Relaxed structures: Fd-3m C(110) on P-4m2 InGaAs2(100) [zincblende (110)]

8 cells of C(110) on 3 of InGaAs2(100), with [001] along [011]; the film is strained by +2.0% and +0.5% in the plane and −0.1% along its normal. The learned potential PET-MAD placed the film on the substrate, for up to three pairs of terminations. DFT then relaxed up to 6 Å on each side of the interface, with the rest of the substrate held and the rest of the film rigid, and the same atoms of each slab alone.

The strained slab of Fd-3m C(110) alone (C176H16), relaxed in r2SCAN+rVV10:
192
Lattice="4.1287 5.929 0 -8.2574 5.929 0 0 0 26.88" pbc="T T F"
C 0.85 2.861 6.818
C -0.569 3.048 6.818
C -1.215 4.342 6.817
C -2.634 4.529 6.816
C -3.279 5.824 6.816
C 2.914 5.824 6.817
C -4.698 6.013 6.815
C 1.495 6.012 6.815
C -5.344 7.308 6.816
C 0.849 7.307 6.817
C -6.763 7.494 6.816
C -0.57 7.495 6.814
C -1.215 8.79 6.815
C -2.634 8.976 6.815
C -3.279 10.271 6.816
C -4.698 10.459 6.815
C -0.615 0.762 7.857
C -2.678 2.243 7.857
C -1.171 2.182 7.858
C -4.743 3.727 7.856
C -3.235 3.663 7.856
C 1.451 3.728 7.858
C -5.3 5.147 7.854
C 0.894 5.147 7.856
C -6.807 5.209 7.856
C -0.614 5.207 7.859
C -7.365 6.629 7.856
C -1.17 6.628 7.855
C -2.677 6.691 7.856
C -3.234 8.111 7.856
C -4.742 8.174 7.856
C -5.3 9.593 7.855
C 0.911 2.95 9.15
C -4.764 5.921 9.15
C -3.22 5.918 9.149
C -5.282 7.398 9.15
C 0.909 7.398 9.149
C -3.22 10.363 9.15
C -0.632 2.957 9.152
C -2.701 4.441 9.151
C -1.157 4.433 9.152
C 1.431 5.922 9.151
C 2.974 5.915 9.15
C -6.826 7.402 9.151
C -0.634 7.404 9.151
C -2.699 8.887 9.152
C -1.155 8.88 9.151
C -4.763 10.367 9.15
C -0.636 0.73 10.401
C -2.701 2.212 10.401
C -1.153 2.212 10.401
C -4.765 3.694 10.401
C -3.217 3.695 10.401
C 1.428 3.694 10.401
C -6.83 5.176 10.401
C -5.281 5.177 10.401
C -0.637 5.176 10.401
C 0.912 5.177 10.401
C -7.346 6.659 10.401
C -2.701 6.659 10.401
C -1.153 6.659 10.401
C -4.765 8.141 10.401
C -3.217 8.142 10.401
C -5.281 9.624 10.401
C -0.637 2.953 11.658
C 0.912 2.954 11.658
C -2.701 4.435 11.658
C -1.153 4.436 11.658
C -4.765 5.918 11.658
C -3.217 5.918 11.658
C 1.428 5.918 11.658
C 2.976 5.918 11.658
C -6.83 7.4 11.658
C -5.281 7.4 11.658
C -0.637 7.4 11.658
C 0.912 7.4 11.658
C -2.701 8.882 11.658
C -1.153 8.883 11.658
C -4.765 10.364 11.658
C -3.217 10.365 11.658
C -0.636 0.73 12.916
C -2.701 2.212 12.916
C -1.153 2.212 12.916
C -4.765 3.694 12.916
C -3.217 3.695 12.916
C 1.428 3.694 12.916
C -6.83 5.176 12.916
C -5.281 5.177 12.916
C -0.637 5.176 12.916
C 0.912 5.177 12.916
C -7.346 6.659 12.916
C -2.701 6.659 12.916
C -1.153 6.659 12.916
C -4.765 8.141 12.916
C -3.217 8.142 12.916
C -5.281 9.624 12.916
C -0.637 2.953 14.173
C 0.912 2.954 14.173
C -2.701 4.435 14.173
C -1.153 4.436 14.173
C -4.765 5.918 14.173
C -3.217 5.918 14.173
C 1.428 5.918 14.173
C 2.976 5.918 14.173
C -6.83 7.4 14.173
C -5.281 7.4 14.173
C -0.637 7.4 14.173
C 0.912 7.4 14.173
C -2.701 8.882 14.173
C -1.153 8.883 14.173
C -4.765 10.364 14.173
C -3.217 10.365 14.173
C -0.636 0.73 15.43
C -2.701 2.212 15.43
C -1.153 2.212 15.43
C -4.765 3.694 15.43
C -3.217 3.695 15.43
C 1.428 3.694 15.43
C -6.83 5.176 15.43
C -5.281 5.177 15.43
C -0.637 5.176 15.43
C 0.912 5.177 15.43
C -7.346 6.659 15.43
C -2.701 6.659 15.43
C -1.153 6.659 15.43
C -4.765 8.141 15.43
C -3.217 8.142 15.43
C -5.281 9.624 15.43
C -0.637 2.953 16.682
C 0.912 2.954 16.682
C -2.701 4.435 16.682
C -1.152 4.436 16.682
C -4.765 5.917 16.682
C -3.217 5.918 16.682
C 1.428 5.917 16.682
C 2.976 5.918 16.682
C -6.83 7.4 16.682
C -5.281 7.401 16.682
C -0.637 7.4 16.682
C 0.912 7.401 16.682
C -2.701 8.882 16.682
C -1.152 8.883 16.682
C -4.765 10.364 16.682
C -3.217 10.365 16.682
C -0.634 0.734 17.936
C -2.698 2.216 17.936
C -1.155 2.21 17.936
C -4.763 3.698 17.936
C -3.219 3.692 17.936
C 1.43 3.698 17.936
C -6.827 5.18 17.936
C -5.283 5.174 17.936
C -0.634 5.18 17.936
C 0.91 5.174 17.936
C -7.348 6.656 17.936
C -2.698 6.662 17.936
C -1.155 6.656 17.936
C -4.763 8.145 17.936
C -3.219 8.139 17.936
C -5.283 9.621 17.936
C 0.902 2.935 19.157
C -0.625 2.975 19.157
C -1.162 4.417 19.157
C -2.69 4.457 19.157
C -4.754 5.939 19.157
C -3.226 5.899 19.157
C 1.439 5.939 19.157
C 2.967 5.899 19.157
C -6.818 7.422 19.157
C -5.291 7.381 19.157
C -0.625 7.422 19.157
C 0.902 7.381 19.157
C -2.69 8.904 19.157
C -1.162 8.864 19.157
C -3.226 10.346 19.157
C -4.754 10.386 19.157
H -0.973 2.494 20.075
H 1.252 3.417 20.073
H -3.037 3.976 20.075
H -0.813 4.899 20.073
H -5.101 5.458 20.075
H 1.092 5.458 20.075
H -2.877 6.381 20.073
H 3.316 6.381 20.073
H -7.166 6.941 20.075
H -0.973 6.941 20.075
H -4.941 7.864 20.073
H 1.252 7.864 20.073
H -3.037 8.423 20.075
H -0.813 9.346 20.073
H -5.101 9.905 20.075
H -2.877 10.828 20.073

The interface (As36C176Ga18H16In18), relaxed in r2SCAN+rVV10:
264
Lattice="4.1287 5.929 0 -8.2574 5.929 0 0 0 51.2" pbc="T T F"
As -0.004 1.472 6.507
As -4.133 7.401 6.507
As -0.004 7.401 6.507
Ga -2.068 2.571 7.275
Ga -6.197 8.5 7.275
Ga -2.068 8.5 7.275
In 0.001 0.029 8.741
In -4.128 5.958 8.741
In 0.001 5.958 8.741
As -2.065 4.346 8.936
As 2.063 4.346 8.936
As -2.065 10.274 8.936
As 0.002 1.565 10.912
As -4.127 7.494 10.912
As 0.002 7.494 10.912
Ga -2.063 2.944 10.978
Ga -6.191 8.873 10.978
Ga -2.063 8.873 10.978
In 0 0 13.013
As -2.064 4.327 13.013
As 2.064 4.327 13.013
In -4.129 5.929 13.013
In 0 5.929 13.013
As -2.064 10.256 13.013
As 0 1.602 15.078
Ga -2.064 2.965 15.078
Ga 2.064 2.965 15.078
As -4.129 7.531 15.078
As 0 7.531 15.078
Ga -2.064 8.893 15.078
In 0 0 17.142
As -2.064 4.327 17.142
As 2.064 4.327 17.142
In -4.129 5.929 17.142
In 0 5.929 17.142
As -2.064 10.256 17.142
As 0 1.602 19.206
Ga -2.064 2.965 19.206
Ga 2.064 2.965 19.206
As -4.129 7.531 19.206
As 0 7.531 19.206
Ga -2.064 8.893 19.206
In 0 0 21.271
As -2.064 4.327 21.271
As 2.064 4.327 21.271
In -4.129 5.929 21.271
In 0 5.929 21.271
As -2.064 10.256 21.271
As 0 1.602 23.335
Ga -2.064 2.965 23.335
Ga 2.064 2.965 23.335
As -4.129 7.531 23.335
As 0 7.531 23.335
Ga -2.064 8.893 23.335
As -6.158 4.425 25.307
In -0.045 5.807 25.295
As 2.058 4.335 25.382
In -4.053 5.918 25.404
In 4.115 5.936 25.389
As -2.093 4.2 25.488
As -0.2 7.375 27.336
As -4.122 7.775 27.264
Ga -1.992 9.089 27.381
As 0.004 1.534 27.504
Ga -2.194 2.665 27.486
Ga 1.996 3.055 27.513
As -5.168 4.445 29.291
In -7.23 6.304 29.591
In -0.614 6.293 29.649
As 1.715 4.406 29.69
In -3.764 8 29.735
As -2.592 3.378 29.936
C -1.453 9.387 31.144
C 1.22 1.959 31.23
C 0.668 3.392 31.159
C -0.892 3.548 31.217
C -0.829 7.978 31.19
C -2.983 9.431 31.223
C -3.581 10.833 31.208
C -2.867 4.968 31.285
C -1.358 4.993 31.295
C 3.158 4.995 31.274
C -3.493 6.368 31.261
C 1.26 6.592 31.31
C -5.527 7.831 31.303
C 0.696 8.009 31.308
C 2.646 6.404 31.393
C -4.939 6.513 31.434
C -5.021 4.218 32.431
C -5.583 5.638 32.438
C -0.851 1.311 32.461
C 0.665 1.252 32.469
C -2.926 2.79 32.533
C -1.38 2.771 32.485
C -3.458 4.232 32.497
C 1.162 4.208 32.457
C 2.688 4.193 32.482
C -7.127 5.684 32.461
C -0.861 5.742 32.492
C 0.655 5.703 32.465
C -2.914 7.203 32.474
C -1.372 7.222 32.461
C -4.996 8.678 32.481
C -3.46 8.675 32.476
C 1.182 1.994 33.737
C -0.875 3.495 33.743
C 0.661 3.48 33.731
C -2.951 4.981 33.748
C -1.396 4.981 33.746
C 3.234 4.966 33.739
C 2.727 6.448 33.741
C -5.013 6.45 33.737
C -3.458 6.452 33.734
C 1.191 6.456 33.737
C -5.53 7.923 33.736
C -0.88 7.944 33.738
C -2.945 9.414 33.739
C -1.4 9.412 33.719
C -3.479 10.889 33.733
C 0.67 7.94 33.75
C -0.885 1.262 34.993
C 0.663 1.262 34.993
C -2.949 2.744 34.993
C -1.401 2.745 34.993
C -5.013 4.226 34.993
C -3.465 4.227 34.993
C 1.179 4.226 34.993
C 2.728 4.227 34.993
C -7.078 5.708 34.993
C -5.529 5.709 34.993
C -0.885 5.708 34.993
C 0.663 5.709 34.993
C -2.949 7.191 34.993
C -1.401 7.191 34.993
C -5.014 8.673 34.993
C -3.465 8.674 34.993
C 1.179 2.003 36.251
C -0.885 3.485 36.251
C 0.663 3.486 36.251
C -2.949 4.967 36.251
C -1.401 4.968 36.251
C 3.244 4.967 36.251
C -5.013 6.45 36.251
C 1.179 6.45 36.251
C -3.465 6.45 36.251
C 2.728 6.45 36.251
C -5.529 7.933 36.251
C -0.885 7.932 36.251
C 0.663 7.933 36.251
C -2.949 9.414 36.251
C -1.401 9.415 36.251
C -3.465 10.897 36.251
C -0.885 1.262 37.508
C 0.663 1.262 37.508
C -2.949 2.744 37.508
C -1.401 2.745 37.508
C -5.013 4.226 37.508
C -3.465 4.227 37.508
C 1.179 4.226 37.508
C 2.728 4.227 37.508
C -7.078 5.708 37.508
C -5.529 5.709 37.508
C -0.885 5.708 37.508
C 0.663 5.709 37.508
C -2.949 7.191 37.508
C -1.401 7.191 37.508
C -5.014 8.673 37.508
C -3.465 8.674 37.508
C 1.179 2.003 38.766
C -0.885 3.485 38.766
C 0.663 3.486 38.766
C -2.949 4.967 38.766
C -1.401 4.968 38.766
C 3.244 4.967 38.766
C -5.013 6.45 38.766
C 1.179 6.45 38.766
C -3.465 6.45 38.766
C 2.728 6.45 38.766
C -5.529 7.933 38.766
C -0.885 7.932 38.766
C 0.663 7.933 38.766
C -2.949 9.414 38.766
C -1.401 9.415 38.766
C -3.465 10.897 38.766
C -0.885 1.262 40.023
C 0.663 1.262 40.023
C -2.949 2.744 40.023
C -1.401 2.745 40.023
C -5.013 4.226 40.023
C -3.465 4.227 40.023
C 1.179 4.226 40.023
C 2.728 4.227 40.023
C -7.078 5.708 40.023
C -5.529 5.709 40.023
C -0.885 5.708 40.023
C 0.663 5.709 40.023
C -2.949 7.191 40.023
C -1.401 7.191 40.023
C -5.014 8.673 40.023
C -3.465 8.674 40.023
C 1.179 2.003 41.274
C -0.885 3.485 41.274
C 0.664 3.486 41.275
C -2.949 4.967 41.274
C -1.401 4.968 41.275
C 3.244 4.967 41.274
C -5.014 6.449 41.274
C 1.179 6.449 41.274
C -3.465 6.451 41.275
C 2.728 6.451 41.275
C -5.529 7.933 41.275
C -0.885 7.932 41.274
C 0.664 7.933 41.275
C -2.949 9.414 41.274
C -1.401 9.415 41.275
C -3.465 10.897 41.275
C -0.882 1.266 42.529
C 0.661 1.26 42.529
C -2.947 2.748 42.529
C -1.403 2.742 42.529
C -5.011 4.23 42.529
C -3.467 4.224 42.529
C 1.182 4.23 42.529
C 2.726 4.224 42.529
C -7.075 5.712 42.529
C -5.532 5.706 42.529
C -0.882 5.712 42.529
C 0.661 5.706 42.529
C -2.947 7.195 42.529
C -1.403 7.189 42.529
C -5.011 8.677 42.529
C -3.467 8.671 42.529
C 1.191 2.025 43.75
C -0.874 3.507 43.75
C 0.654 3.467 43.75
C -1.41 4.949 43.75
C -2.938 4.989 43.75
C 3.255 4.989 43.75
C -3.475 6.431 43.75
C 2.718 6.431 43.75
C -5.002 6.471 43.75
C 1.191 6.471 43.75
C -5.539 7.914 43.75
C 0.654 7.914 43.75
C -0.874 7.954 43.75
C -2.938 9.436 43.75
C -1.41 9.396 43.75
C -3.475 10.878 43.75
H -1.061 0.985 44.665
H 0.843 1.544 44.668
H -3.125 2.467 44.665
H -1.221 3.026 44.668
H -5.19 3.949 44.665
H 1.003 3.949 44.665
H -3.285 4.508 44.668
H 2.908 4.508 44.668
H -7.254 5.431 44.665
H -1.061 5.431 44.665
H -5.35 5.99 44.668
H 0.843 5.99 44.668
H -3.125 6.913 44.665
H -1.221 7.473 44.668
H -5.19 8.396 44.665
H -3.285 8.955 44.668
